Relaxed structures from a DFT study of gaseous Si(SiH3)Cl2; name: dichloro(silyl)silicon

They can include metastable forms and fragments. An ion may have rearranged or come apart. Learned potentials proposed many of the starting structures.

The neutral form of Si(SiH3)Cl2 (2 Cl, 3 H and 2 Si atoms, doublet), relaxed in ωB97X-D3(BJ):
7
pbc="F F F"
Si 0.482 1.122 0.634
Si 0.066 -0.742 -0.708
H -1.217 -1.371 -0.311
H 0.002 -0.287 -2.116
H 1.185 -1.696 -0.528
Cl -1.075 2.45 0.429
Cl 0.558 0.524 2.6

The cation of Si(SiH3)Cl2 (2 Cl, 3 H and 2 Si atoms, charge +1, singlet), relaxed in ωB97X-D3(BJ):
7
pbc="F F F"
Si 0.007 0.879 0.79
Si 0.018 -0.875 -0.786
H -1.318 -1.464 -0.575
H 0.181 -0.16 -2.064
H 1.15 -1.714 -0.363
Cl -0.994 2.544 0.487
Cl 0.956 0.79 2.51

The anion of Si(SiH3)Cl2 (2 Cl, 3 H and 2 Si atoms, charge -1, singlet), relaxed in ωB97X-D3(BJ):
7
pbc="F F F"
Si 0.728 1.335 0.608
Si 0.129 -0.597 -0.626
H -1.146 -1.259 -0.209
H -0.025 -0.324 -2.096
H 1.177 -1.673 -0.565
Cl -1.277 2.215 0.357
Cl 0.413 0.304 2.53
